Relaxed structures from a DFT study of MoOCl2 adsorbed on Si-terminated tetragonal MoSi2(112)

They can include metastable forms and reference structures, such as a clean host or a free molecule. Learned potentials proposed many of the starting structures, and made any amorphous part.

A slab (Cl2Mo25OSi60), relaxed in rev-vdW-DF2 with the first 48 atoms held:
88
Lattice="12.8556 0 0 -3.222 9.6417 0 0 0 25" pbc="T T F"
Si 3.178 3.18 6
Si 9.606 3.18 6
Si -0.039 6.394 6
Si 6.389 6.394 6
Si 3.172 9.608 6
Si 9.6 9.608 6
Si 5.609 2.397 6.673
Si 12.036 2.397 6.673
Si 2.392 5.611 6.673
Si 8.82 5.611 6.673
Si -0.825 8.825 6.673
Si 5.603 8.825 6.673
Mo 1.581 1.583 7.321
Mo 8.009 1.583 7.321
Mo 4.793 4.797 7.321
Mo 11.22 4.797 7.321
Mo 1.576 8.011 7.321
Mo 8.004 8.011 7.321
Si 3.982 0.769 7.968
Si 10.41 0.769 7.968
Si 0.765 3.983 7.968
Si 7.193 3.983 7.968
Si 3.977 7.197 7.968
Si 10.404 7.197 7.968
Si 3.196 3.199 8.641
Si 9.624 3.199 8.641
Si -0.02 6.413 8.641
Si 6.407 6.413 8.641
Si 3.191 9.627 8.641
Si 9.619 9.627 8.641
Mo 5.597 2.385 9.289
Mo 12.024 2.385 9.289
Mo 2.38 5.599 9.289
Mo 8.808 5.599 9.289
Mo -0.836 8.813 9.289
Mo 5.591 8.813 9.289
Si 1.57 1.571 9.937
Si 7.997 1.571 9.937
Si 4.781 4.785 9.937
Si 11.209 4.785 9.937
Si 1.564 7.999 9.937
Si 7.992 7.999 9.937
Si 4 0.787 10.609
Si 10.428 0.787 10.609
Si 0.784 4.001 10.609
Si 7.212 4.001 10.609
Si 3.995 7.215 10.609
Si 10.423 7.215 10.609
Mo 3.19 3.199 11.273
Mo 9.617 3.188 11.268
Mo -0.026 6.4 11.256
Mo 6.4 6.402 11.282
Mo 3.181 9.615 11.295
Mo 9.612 9.612 11.28
Si 12.034 2.398 11.846
Si 2.401 5.601 11.84
Si -0.825 8.824 11.842
Si 5.614 2.405 11.874
Si 8.812 5.614 11.855
Si 5.562 8.849 11.891
Si 1.57 8.011 12.553
Si 8.07 7.971 12.641
Si 1.592 1.562 12.723
Si 8.046 1.604 12.735
Si 4.771 4.795 12.675
Si 11.236 4.763 12.7
Mo 3.99 0.781 13.156
Mo 10.467 0.822 13.167
Mo 0.823 4 13.169
Mo 7.236 4.043 13.168
Mo -2.387 7.235 13.181
Mo 3.995 7.202 13.203
Si 0.002 6.343 13.831
Si 6.32 0.309 13.884
Si 3.202 3.142 13.874
Si 9.65 3.129 13.886
Si 6.333 6.243 13.922
Si 9.639 9.567 13.884
Si -0.541 2.279 14.318
Si 9.127 5.469 14.319
Si 6.256 8.53 14.293
Si 5.587 2.59 14.408
Si 2.432 5.565 14.429
Si -0.65 8.788 14.394
O 3.521 8.608 14.834
Mo 1.607 7.899 15.061
Cl 2.389 5.976 16.622
Cl -0.242 8.473 16.651

A slab (Cl2Mo25OSi60), relaxed in rev-vdW-DF2 with the first 48 atoms held:
88
Lattice="12.8556 0 0 -3.222 9.6417 0 0 0 25" pbc="T T F"
Si 3.178 3.18 6
Si 9.606 3.18 6
Si -0.039 6.394 6
Si 6.389 6.394 6
Si 3.172 9.608 6
Si 9.6 9.608 6
Si 5.609 2.397 6.673
Si 12.036 2.397 6.673
Si 2.392 5.611 6.673
Si 8.82 5.611 6.673
Si -0.825 8.825 6.673
Si 5.603 8.825 6.673
Mo 1.581 1.583 7.321
Mo 8.009 1.583 7.321
Mo 4.793 4.797 7.321
Mo 11.22 4.797 7.321
Mo 1.576 8.011 7.321
Mo 8.004 8.011 7.321
Si 3.982 0.769 7.968
Si 10.41 0.769 7.968
Si 0.765 3.983 7.968
Si 7.193 3.983 7.968
Si 3.977 7.197 7.968
Si 10.404 7.197 7.968
Si 3.196 3.199 8.641
Si 9.624 3.199 8.641
Si -0.02 6.413 8.641
Si 6.407 6.413 8.641
Si 3.191 9.627 8.641
Si 9.619 9.627 8.641
Mo 5.597 2.385 9.289
Mo 12.024 2.385 9.289
Mo 2.38 5.599 9.289
Mo 8.808 5.599 9.289
Mo -0.836 8.813 9.289
Mo 5.591 8.813 9.289
Si 1.57 1.571 9.937
Si 7.997 1.571 9.937
Si 4.781 4.785 9.937
Si 11.209 4.785 9.937
Si 1.564 7.999 9.937
Si 7.992 7.999 9.937
Si 4 0.787 10.609
Si 10.428 0.787 10.609
Si 0.784 4.001 10.609
Si 7.212 4.001 10.609
Si 3.995 7.215 10.609
Si 10.423 7.215 10.609
Mo 3.183 3.192 11.271
Mo 9.614 3.183 11.256
Mo -0.027 6.379 11.291
Mo 6.406 6.402 11.273
Mo 3.179 9.618 11.26
Mo 9.61 9.633 11.284
Si 5.612 2.41 11.842
Si 12.015 2.415 11.836
Si 8.826 5.602 11.841
Si 5.591 8.83 11.846
Si 2.393 5.604 11.862
Si -0.835 8.839 11.857
Si 11.219 4.76 12.572
Si 1.602 1.568 12.725
Si 8.03 1.577 12.731
Si 4.801 4.783 12.75
Si 1.607 8.012 12.7
Si 8.007 7.98 12.692
Mo 4.03 0.822 13.171
Mo 10.442 0.791 13.161
Mo 0.806 4.045 13.235
Mo 7.242 4.026 13.182
Mo -2.393 7.194 13.161
Mo 4.011 7.239 13.172
Si 3.233 3.165 13.868
Si 9.671 3.172 13.921
Si 0.01 6.403 13.92
Si 6.419 6.373 13.873
Si 9.646 9.421 13.899
Si 3.22 9.573 13.862
Si -0.497 2.012 14.225
Si 5.879 2.289 14.312
Si -0.5 8.705 14.324
Si 5.819 8.745 14.323
Si 2.623 5.544 14.356
Si 8.945 5.553 14.395
Mo -1.576 4.928 15.101
O -0.239 3.35 15.171
Cl 9.303 5.566 16.604
Cl -0.223 5.983 16.79

A slab (Cl2Mo25OSi60), relaxed in rev-vdW-DF2 with the first 48 atoms held:
88
Lattice="12.8556 0 0 -3.222 9.6417 0 0 0 25" pbc="T T F"
Si 3.178 3.18 6
Si 9.606 3.18 6
Si -0.039 6.394 6
Si 6.389 6.394 6
Si 3.172 9.608 6
Si 9.6 9.608 6
Si 5.609 2.397 6.673
Si 12.036 2.397 6.673
Si 2.392 5.611 6.673
Si 8.82 5.611 6.673
Si -0.825 8.825 6.673
Si 5.603 8.825 6.673
Mo 1.581 1.583 7.321
Mo 8.009 1.583 7.321
Mo 4.793 4.797 7.321
Mo 11.22 4.797 7.321
Mo 1.576 8.011 7.321
Mo 8.004 8.011 7.321
Si 3.982 0.769 7.968
Si 10.41 0.769 7.968
Si 0.765 3.983 7.968
Si 7.193 3.983 7.968
Si 3.977 7.197 7.968
Si 10.404 7.197 7.968
Si 3.196 3.199 8.641
Si 9.624 3.199 8.641
Si -0.02 6.413 8.641
Si 6.407 6.413 8.641
Si 3.191 9.627 8.641
Si 9.619 9.627 8.641
Mo 5.597 2.385 9.289
Mo 12.024 2.385 9.289
Mo 2.38 5.599 9.289
Mo 8.808 5.599 9.289
Mo -0.836 8.813 9.289
Mo 5.591 8.813 9.289
Si 1.57 1.571 9.937
Si 7.997 1.571 9.937
Si 4.781 4.785 9.937
Si 11.209 4.785 9.937
Si 1.564 7.999 9.937
Si 7.992 7.999 9.937
Si 4 0.787 10.609
Si 10.428 0.787 10.609
Si 0.784 4.001 10.609
Si 7.212 4.001 10.609
Si 3.995 7.215 10.609
Si 10.423 7.215 10.609
Mo 9.614 3.187 11.244
Mo 3.188 3.19 11.258
Mo -0.031 6.406 11.267
Mo 6.41 6.402 11.258
Mo 3.184 9.62 11.254
Mo 9.61 9.626 11.278
Si 5.607 2.402 11.842
Si 2.378 5.614 11.843
Si 5.604 8.829 11.839
Si 12.037 2.388 11.853
Si 8.813 5.615 11.876
Si -0.827 8.812 11.857
Si 11.221 4.801 12.514
Si 8.012 1.565 12.727
Si 4.783 4.781 12.741
Si 1.592 8.031 12.692
Si 1.564 1.609 12.752
Si 8.034 7.969 12.787
Mo 4.012 0.826 13.164
Mo 10.446 0.783 13.17
Mo 7.221 4.021 13.167
Mo 0.761 4.055 13.187
Mo -2.37 7.179 13.215
Mo 4.019 7.235 13.156
Si 9.619 3.162 13.828
Si 6.414 6.354 13.841
Si 3.18 3.182 13.863
Si 3.195 9.581 13.855
Si 9.608 9.607 13.868
Si 0.106 6.554 14.226
Si 5.79 2.342 14.311
Si 2.51 5.598 14.288
Si 5.781 8.751 14.305
Si -0.799 8.919 14.31
Si 11.966 2.447 14.459
Si 8.943 5.456 14.565
Mo -1.486 4.826 14.953
O -0.225 6.05 15.829
Cl 11.88 2.754 16.648
Cl 8.548 5.743 16.636

A slab (Cl2Mo25OSi60), relaxed in rev-vdW-DF2 with the first 48 atoms held:
88
Lattice="12.8556 0 0 -3.222 9.6417 0 0 0 25" pbc="T T F"
Si 3.178 3.18 6
Si 9.606 3.18 6
Si -0.039 6.394 6
Si 6.389 6.394 6
Si 3.172 9.608 6
Si 9.6 9.608 6
Si 5.609 2.397 6.673
Si 12.036 2.397 6.673
Si 2.392 5.611 6.673
Si 8.82 5.611 6.673
Si -0.825 8.825 6.673
Si 5.603 8.825 6.673
Mo 1.581 1.583 7.321
Mo 8.009 1.583 7.321
Mo 4.793 4.797 7.321
Mo 11.22 4.797 7.321
Mo 1.576 8.011 7.321
Mo 8.004 8.011 7.321
Si 3.982 0.769 7.968
Si 10.41 0.769 7.968
Si 0.765 3.983 7.968
Si 7.193 3.983 7.968
Si 3.977 7.197 7.968
Si 10.404 7.197 7.968
Si 3.196 3.199 8.641
Si 9.624 3.199 8.641
Si -0.02 6.413 8.641
Si 6.407 6.413 8.641
Si 3.191 9.627 8.641
Si 9.619 9.627 8.641
Mo 5.597 2.385 9.289
Mo 12.024 2.385 9.289
Mo 2.38 5.599 9.289
Mo 8.808 5.599 9.289
Mo -0.836 8.813 9.289
Mo 5.591 8.813 9.289
Si 1.57 1.571 9.937
Si 7.997 1.571 9.937
Si 4.781 4.785 9.937
Si 11.209 4.785 9.937
Si 1.564 7.999 9.937
Si 7.992 7.999 9.937
Si 4 0.787 10.609
Si 10.428 0.787 10.609
Si 0.784 4.001 10.609
Si 7.212 4.001 10.609
Si 3.995 7.215 10.609
Si 10.423 7.215 10.609
Mo 6.387 6.415 11.236
Mo 3.184 9.617 11.243
Mo 3.196 3.198 11.287
Mo 9.61 3.192 11.29
Mo -0.03 6.405 11.26
Mo 9.619 9.619 11.259
Si 12.038 2.38 11.85
Si 2.405 5.614 11.849
Si 8.807 5.624 11.844
Si -0.817 8.82 11.845
Si 5.62 2.376 11.858
Si 5.608 8.825 11.896
Si 7.996 1.582 12.588
Si 1.559 1.583 12.73
Si 4.787 4.813 12.732
Si 11.215 4.825 12.69
Si 1.558 8.024 12.709
Si 7.965 8.02 12.773
Mo 4.022 0.791 13.159
Mo 10.428 0.802 13.168
Mo 0.796 4.032 13.175
Mo 7.215 4.013 13.152
Mo -2.418 7.245 13.166
Mo 4.029 7.249 13.182
Si 6.371 6.411 13.827
Si 12.768 -0.001 13.873
Si 3.095 3.21 13.879
Si -0.09 6.432 13.861
Si 3.176 9.639 13.862
Si 9.554 3.207 13.951
Si 11.953 2.591 14.299
Si 8.778 5.75 14.309
Si 2.288 5.892 14.309
Si -0.9 9.039 14.314
Si 5.389 2.693 14.395
Si 5.573 8.998 14.637
Mo 7.921 1.763 15.138
O 6.154 2.306 15.816
Cl 6.001 8.102 16.526
Cl 9.368 1.894 16.932
